Relaxed surfaces of Hf3Te4 (P63/m)

Miller indices refer to the conventional cell with roughly a = 11.0 Å, c = 3.9 Å. A slab's termination, or an adsorbate's site, needn't be the most stable one. Unless it was free, the lattice is the bulk crystal's, which may come from another functional.

A (10-10) slab (6 Hf and 8 Te atoms), relaxed in RPBE with the first 4 atoms held:
14
Lattice="3.9681 0 0 0 11.0933 0 0 0 23.0187" pbc="T T F"
Te 2.976 7.748 11.443
Te 0.992 0 11.88
Te 0.992 4.252 11.967
Hf 2.976 2.141 12.221
Hf 0.992 0.485 7.854
Te 0.992 8.863 8.007
Te 2.976 2.124 9.213
Hf 2.976 10.296 9.804
Hf 0.992 6.817 13.451
Hf 2.976 9.8 13.56
Hf 0.992 3.495 14.629
Te 2.976 1.396 15.068
Te 2.976 5.54 15.365
Te 0.992 8.903 15.445

A (10-10) slab (6 Hf and 8 Te atoms), relaxed in RPBE with the first 5 atoms held:
14
Lattice="3.9681 0 0 0 11.0933 0 0 0 23.0187" pbc="T T F"
Hf 0.992 0.485 6.604
Te 0.992 8.863 6.757
Te 2.976 2.124 7.963
Hf 2.976 10.296 8.554
Te 2.976 7.748 10.193
Te 0.992 4.374 10.49
Te 0.992 0.095 10.568
Hf 2.976 2.238 10.902
Hf 0.992 6.841 12.159
Hf 2.976 9.878 12.244
Hf 0.992 3.557 13.185
Te 2.976 1.466 13.734
Te 2.976 5.563 14.025
Te 0.992 8.957 14.125

A (10-10) slab (6 Hf and 8 Te atoms), relaxed in RPBE with the first 9 atoms held:
14
Lattice="3.9681 0 0 0 11.0933 0 0 0 23.0187" pbc="T T F"
Te 0.992 8.903 6.324
Te 2.976 5.54 6.404
Te 2.976 1.396 6.701
Hf 0.992 3.495 7.139
Hf 2.976 9.8 8.209
Hf 0.992 6.817 8.317
Hf 2.976 2.141 9.548
Te 0.992 4.252 9.802
Te 0.992 0 9.889
Te 2.976 7.683 10.226
Hf 2.976 10.235 11.934
Te 2.976 2.064 12.561
Te 0.992 8.775 13.701
Hf 0.992 0.398 13.895

A (10-10) slab with H added as an adsorbate (1 H, 12 Hf and 16 Te atoms), relaxed in RPBE with the first 18 atoms held:
29
Lattice="7.9361 0 0 0 11.0933 0 0 0 23.0187" pbc="T T F"
Te 0.992 8.903 6.324
Te 4.96 8.903 6.324
Te 2.976 5.54 6.404
Te 6.944 5.54 6.404
Te 2.976 1.396 6.701
Te 6.944 1.396 6.701
Hf 0.992 3.495 7.139
Hf 4.96 3.495 7.139
Hf 2.976 9.8 8.209
Hf 6.944 9.8 8.209
Hf 0.992 6.817 8.317
Hf 4.96 6.817 8.317
Hf 2.976 2.141 9.548
Hf 6.944 2.141 9.548
Te 0.992 4.252 9.802
Te 4.96 4.252 9.802
Te 0.992 0 9.889
Te 4.96 0 9.889
Te 2.976 7.709 10.226
Te 6.944 7.691 10.233
Hf 6.944 10.197 11.914
Hf 2.976 10.336 11.959
Te 2.976 2.2 12.489
Te 6.944 1.824 12.943
Te 0.964 8.881 13.676
Te 4.988 8.881 13.676
Hf 1.38 0.491 14.086
Hf 4.572 0.491 14.086
H 2.976 0.745 15.32

A (10-10) slab with H added as an adsorbate (1 H, 12 Hf and 16 Te atoms), relaxed in RPBE with the first 18 atoms held:
29
Lattice="7.9361 0 0 0 11.0933 0 0 0 23.0187" pbc="T T F"
Te 0.992 8.903 6.324
Te 4.96 8.903 6.324
Te 2.976 5.54 6.404
Te 6.944 5.54 6.404
Te 2.976 1.396 6.701
Te 6.944 1.396 6.701
Hf 0.992 3.495 7.139
Hf 4.96 3.495 7.139
Hf 2.976 9.8 8.209
Hf 6.944 9.8 8.209
Hf 0.992 6.817 8.317
Hf 4.96 6.817 8.317
Hf 2.976 2.141 9.548
Hf 6.944 2.141 9.548
Te 0.992 4.252 9.802
Te 4.96 4.252 9.802
Te 0.992 0 9.889
Te 4.96 0 9.889
Te 2.988 7.697 10.234
Te 6.932 7.697 10.234
Hf 3.185 10.242 11.963
Hf 6.735 10.242 11.963
Te 3.037 2.045 12.617
Te 6.883 2.045 12.617
Te 0.992 9.03 13.553
Te 4.96 8.728 13.789
Hf 4.96 0.37 14.043
Hf 0.992 0.651 14.039
H 0.992 1.033 15.87

A (10-10) slab with OH added as an adsorbate (1 H, 12 Hf, 1 O and 16 Te atoms), relaxed in RPBE with the first 18 atoms held:
30
Lattice="7.9361 0 0 0 11.0933 0 0 0 23.0187" pbc="T T F"
Te 0.992 8.903 6.324
Te 4.96 8.903 6.324
Te 2.976 5.54 6.404
Te 6.944 5.54 6.404
Te 2.976 1.396 6.701
Te 6.944 1.396 6.701
Hf 0.992 3.495 7.139
Hf 4.96 3.495 7.139
Hf 2.976 9.8 8.209
Hf 6.944 9.8 8.209
Hf 0.992 6.817 8.317
Hf 4.96 6.817 8.317
Hf 2.976 2.141 9.548
Hf 6.944 2.141 9.548
Te 0.992 4.252 9.802
Te 4.96 4.252 9.802
Te 0.992 0 9.889
Te 4.96 0 9.889
Te 2.976 7.715 10.228
Te 6.944 7.68 10.23
Hf 6.944 10.178 11.892
Hf 2.976 10.35 11.993
Te 2.976 2.227 12.48
Te 6.944 1.814 12.932
Te 0.944 8.88 13.682
Te 5.008 8.88 13.682
Hf 1.357 0.498 14.092
Hf 4.595 0.498 14.092
O 2.976 0.63 15.514
H 2.976 0.984 16.418

A (10-10) slab with OH added as an adsorbate (1 H, 12 Hf, 1 O and 16 Te atoms), relaxed in RPBE with the first 18 atoms held:
30
Lattice="7.9361 0 0 0 11.0933 0 0 0 23.0187" pbc="T T F"
Te 0.992 8.903 6.324
Te 4.96 8.903 6.324
Te 2.976 5.54 6.404
Te 6.944 5.54 6.404
Te 2.976 1.396 6.701
Te 6.944 1.396 6.701
Hf 0.992 3.495 7.139
Hf 4.96 3.495 7.139
Hf 2.976 9.8 8.209
Hf 6.944 9.8 8.209
Hf 0.992 6.817 8.317
Hf 4.96 6.817 8.317
Hf 2.976 2.141 9.548
Hf 6.944 2.141 9.548
Te 0.992 4.252 9.802
Te 4.96 4.252 9.802
Te 0.992 0 9.889
Te 4.96 0 9.889
Te 2.978 7.697 10.23
Te 6.929 7.701 10.235
Hf 3.14 10.267 11.947
Hf 6.716 10.234 11.986
Te 3.058 2.13 12.521
Te 7.002 1.913 12.836
Te 0.96 9.097 13.607
Te 4.94 8.727 13.746
Hf 4.746 0.39 14.035
Hf 1.377 0.686 14.286
O 1.199 1.06 16.176
H 1.542 1.387 17.014

A (10-10) slab (12 Hf and 16 Te atoms), relaxed in RPBE with the first 18 atoms held:
28
Lattice="7.9361 0 0 0 11.0933 0 0 0 23.0187" pbc="T T F"
Te 0.992 8.903 6.324
Te 4.96 8.903 6.324
Te 2.976 5.54 6.404
Te 6.944 5.54 6.404
Te 2.976 1.396 6.701
Te 6.944 1.396 6.701
Hf 0.992 3.495 7.139
Hf 4.96 3.495 7.139
Hf 2.976 9.8 8.209
Hf 6.944 9.8 8.209
Hf 0.992 6.817 8.317
Hf 4.96 6.817 8.317
Hf 2.976 2.141 9.548
Hf 6.944 2.141 9.548
Te 0.992 4.252 9.802
Te 4.96 4.252 9.802
Te 0.992 0 9.889
Te 4.96 0 9.889
Te 2.976 7.685 10.22
Te 6.944 7.695 10.233
Hf 2.976 10.261 11.928
Hf 6.944 10.22 11.962
Te 2.976 2.15 12.475
Te 6.944 1.953 12.744
Te 0.968 8.803 13.698
Te 4.984 8.803 13.698
Hf 1.28 0.422 13.957
Hf 4.672 0.422 13.957

A (10-10) slab with N added as an adsorbate (12 Hf, 1 N and 16 Te atoms), relaxed in RPBE with the first 18 atoms held:
29
Lattice="7.9361 0 0 0 11.0933 0 0 0 23.0187" pbc="T T F"
Te 0.992 8.903 6.324
Te 4.96 8.903 6.324
Te 2.976 5.54 6.404
Te 6.944 5.54 6.404
Te 2.976 1.396 6.701
Te 6.944 1.396 6.701
Hf 0.992 3.495 7.139
Hf 4.96 3.495 7.139
Hf 2.976 9.8 8.209
Hf 6.944 9.8 8.209
Hf 0.992 6.817 8.317
Hf 4.96 6.817 8.317
Hf 2.976 2.141 9.548
Hf 6.944 2.141 9.548
Te 0.992 4.252 9.802
Te 4.96 4.252 9.802
Te 0.992 0 9.889
Te 4.96 0 9.889
Te 2.976 7.692 10.227
Te 6.944 7.688 10.225
Hf 6.944 10.21 11.905
Hf 2.976 10.278 11.9
Te 2.976 2.142 12.438
Te 6.944 1.833 12.996
Te 0.97 8.942 13.615
Te 4.982 8.942 13.615
Hf 1.44 0.57 14.261
Hf 4.512 0.57 14.261
N 2.976 0.698 15.432

A (10-10) slab with H added as an adsorbate (1 H, 12 Hf and 16 Te atoms), relaxed in RPBE with the first 20 atoms held:
29
Lattice="7.9361 0 0 0 11.0933 0 0 0 23.0187" pbc="T T F"
Te 0.992 8.903 6.324
Te 4.96 8.903 6.324
Te 2.976 5.54 6.404
Te 6.944 5.54 6.404
Te 2.976 1.396 6.701
Te 6.944 1.396 6.701
Hf 0.992 3.495 7.139
Hf 4.96 3.495 7.139
Hf 2.976 9.8 8.209
Hf 6.944 9.8 8.209
Hf 0.992 6.817 8.317
Hf 4.96 6.817 8.317
Hf 2.976 2.141 9.548
Hf 6.944 2.141 9.548
Te 0.992 4.252 9.802
Te 4.96 4.252 9.802
Te 0.992 0 9.889
Te 4.96 0 9.889
Te 2.976 7.748 10.325
Te 6.944 7.748 10.325
Hf 6.944 10.255 11.954
Hf 2.976 10.383 11.989
Te 2.976 2.248 12.479
Te 6.944 1.893 12.948
Te 0.965 8.957 13.733
Te 4.987 8.957 13.733
Hf 1.379 0.571 14.101
Hf 4.573 0.571 14.101
H 2.976 0.842 15.332

A (10-10) slab with H added as an adsorbate (1 H, 12 Hf and 16 Te atoms), relaxed in RPBE with the first 20 atoms held:
29
Lattice="7.9361 0 0 0 11.0933 0 0 0 23.0187" pbc="T T F"
Te 0.992 8.903 6.324
Te 4.96 8.903 6.324
Te 2.976 5.54 6.404
Te 6.944 5.54 6.404
Te 2.976 1.396 6.701
Te 6.944 1.396 6.701
Hf 0.992 3.495 7.139
Hf 4.96 3.495 7.139
Hf 2.976 9.8 8.209
Hf 6.944 9.8 8.209
Hf 0.992 6.817 8.317
Hf 4.96 6.817 8.317
Hf 2.976 2.141 9.548
Hf 6.944 2.141 9.548
Te 0.992 4.252 9.802
Te 4.96 4.252 9.802
Te 0.992 0 9.889
Te 4.96 0 9.889
Te 2.976 7.748 10.325
Te 6.944 7.748 10.325
Hf 3.187 10.296 11.99
Hf 6.733 10.296 11.99
Te 3.034 2.101 12.612
Te 6.886 2.101 12.612
Te 0.992 9.11 13.603
Te 4.96 8.812 13.849
Hf 4.96 0.452 14.059
Hf 0.992 0.734 14.057
H 0.992 1.149 15.881

A (10-10) slab (12 Hf and 16 Te atoms), relaxed in RPBE with the first 20 atoms held:
28
Lattice="7.9361 0 0 0 11.0933 0 0 0 23.0187" pbc="T T F"
Te 0.992 8.903 6.324
Te 4.96 8.903 6.324
Te 2.976 5.54 6.404
Te 6.944 5.54 6.404
Te 2.976 1.396 6.701
Te 6.944 1.396 6.701
Hf 0.992 3.495 7.139
Hf 4.96 3.495 7.139
Hf 2.976 9.8 8.209
Hf 6.944 9.8 8.209
Hf 0.992 6.817 8.317
Hf 4.96 6.817 8.317
Hf 2.976 2.141 9.548
Hf 6.944 2.141 9.548
Te 0.992 4.252 9.802
Te 4.96 4.252 9.802
Te 0.992 0 9.889
Te 4.96 0 9.889
Te 2.976 7.748 10.325
Te 6.944 7.748 10.325
Hf 2.976 10.321 11.956
Hf 6.944 10.278 11.991
Te 2.976 2.206 12.475
Te 6.944 2.009 12.761
Te 0.968 8.885 13.75
Te 4.984 8.885 13.75
Hf 1.283 0.503 13.981
Hf 4.669 0.503 13.981
